Relaxed structures: Ag(111) on YF3(010) (β-YF3 structure)

The metal film is strained to fit the substrate, and the learned potential PET-MAD placed it. DFT then relaxed the substrate's upper half and the film's two nearest planes, with the rest of the film rigid.

The substrate's slab alone (72 F and 24 Y atoms), relaxed in r2SCAN+rVV10:
96
Lattice="4.3468 6.3644 0 -8.6937 6.3644 0 0 0 33.451" pbc="T T F"
F -0.607 1.011 5.5
F -1.57 4.194 5.5
F 2.777 4.194 5.5
F -4.954 7.376 5.5
F -0.607 7.376 5.5
F -1.57 10.558 5.5
F -3.895 3.318 6.714
F 0.452 3.318 6.714
F -6.976 6.5 6.714
F -2.629 6.5 6.714
F 1.718 6.5 6.714
F -3.895 9.683 6.714
Y -1.827 2.38 6.757
Y -4.697 5.563 6.757
Y -0.35 5.563 6.757
Y -6.174 8.745 6.757
Y -1.827 8.745 6.757
Y -4.697 11.927 6.757
F -0.559 1.054 8.074
F -1.617 4.236 8.074
F 2.73 4.236 8.074
F -4.906 7.418 8.074
F -0.559 7.418 8.074
F -1.617 10.6 8.074
F -2.703 2.139 8.891
F -3.82 5.321 8.892
F 0.527 5.321 8.892
F -7.05 8.503 8.891
F -2.703 8.503 8.891
F -3.82 11.685 8.892
Y 0.281 0.831 10.19
F -0.378 3.042 10.198
Y -2.457 4.013 10.191
Y 1.89 4.013 10.191
F -6.144 6.225 10.197
F -1.797 6.225 10.197
F 2.55 6.225 10.197
Y -4.066 7.196 10.19
Y 0.281 7.196 10.19
F -4.725 9.407 10.198
F -0.378 9.407 10.198
Y -2.457 10.378 10.191
F -2.687 2.126 11.468
F -3.833 5.308 11.468
F 0.514 5.308 11.468
F -7.034 8.49 11.468
F -2.687 8.49 11.468
F -3.833 11.672 11.468
F -0.514 1.056 12.332
F -1.66 4.239 12.332
F 2.687 4.238 12.332
F -4.861 7.421 12.332
F -0.514 7.421 12.332
F -1.66 10.603 12.332
Y -1.892 2.349 13.607
F -3.97 3.32 13.6
F 0.376 3.32 13.6
Y -4.63 5.531 13.607
Y -0.283 5.531 13.607
F -6.898 6.502 13.6
F -2.551 6.502 13.6
F 1.796 6.502 13.6
Y -6.239 8.713 13.607
Y -1.892 8.713 13.607
F -3.971 9.684 13.6
Y -4.63 11.895 13.607
F -0.529 1.04 14.906
F -1.647 4.222 14.906
F 2.7 4.222 14.906
F -4.876 7.404 14.906
F -0.53 7.404 14.906
F -1.647 10.586 14.906
F -2.733 2.123 15.72
F -3.791 5.306 15.72
F 0.556 5.306 15.72
F -7.08 8.488 15.72
F -2.733 8.488 15.72
F -3.791 11.67 15.72
Y 0.347 0.795 17.037
Y -2.524 3.978 17.036
Y 1.823 3.978 17.036
Y -4 7.16 17.037
Y 0.347 7.16 17.037
Y -2.524 10.342 17.036
F -0.456 3.04 17.08
F -6.068 6.222 17.08
F -1.721 6.222 17.08
F 2.625 6.222 17.08
F -4.803 9.405 17.08
F -0.456 9.405 17.08
F -2.781 2.165 18.293
F -3.743 5.347 18.293
F 0.603 5.347 18.293
F -7.128 8.529 18.293
F -2.781 8.529 18.293
F -3.743 11.711 18.293

The strained film alone (44 Ag atoms), relaxed in r2SCAN+rVV10:
44
Lattice="4.3468 6.3644 0 -8.6937 6.3644 0 0 0 33.451" pbc="T T F"
Ag 0.645 1.815 20.703
Ag -2.121 2.972 20.703
Ag -4.887 4.129 20.703
Ag 0.25 4.708 20.703
Ag -2.516 5.865 20.703
Ag 2.621 6.444 20.703
Ag -5.282 7.022 20.703
Ag -0.145 7.601 20.703
Ag -2.911 8.758 20.703
Ag -5.678 9.915 20.703
Ag -3.307 11.651 20.703
Ag -1.048 1.657 22.999
Ag -3.814 2.815 22.999
Ag 1.323 3.393 22.998
Ag -1.443 4.55 22.999
Ag -4.21 5.707 22.999
Ag 0.928 6.286 22.999
Ag -6.976 6.865 22.999
Ag -1.839 7.443 22.999
Ag -4.605 8.6 22.999
Ag -2.234 10.336 22.999
Ag -5 11.493 22.999
Ag 0.034 0.366 25.274
Ag -0.361 3.259 25.274
Ag -3.127 4.416 25.274
Ag 2.01 4.995 25.274
Ag -5.893 5.573 25.274
Ag -0.756 6.152 25.274
Ag -3.522 7.309 25.274
Ag 1.615 7.888 25.274
Ag -6.288 8.466 25.274
Ag -1.151 9.045 25.274
Ag -3.917 10.202 25.274
Ag 0.693 1.909 27.627
Ag -2.073 3.066 27.627
Ag -4.839 4.223 27.627
Ag 0.298 4.802 27.627
Ag -2.468 5.959 27.627
Ag 2.669 6.537 27.627
Ag -5.234 7.116 27.627
Ag -0.097 7.695 27.627
Ag -2.864 8.852 27.627
Ag -5.63 10.009 27.627
Ag -3.259 11.745 27.627
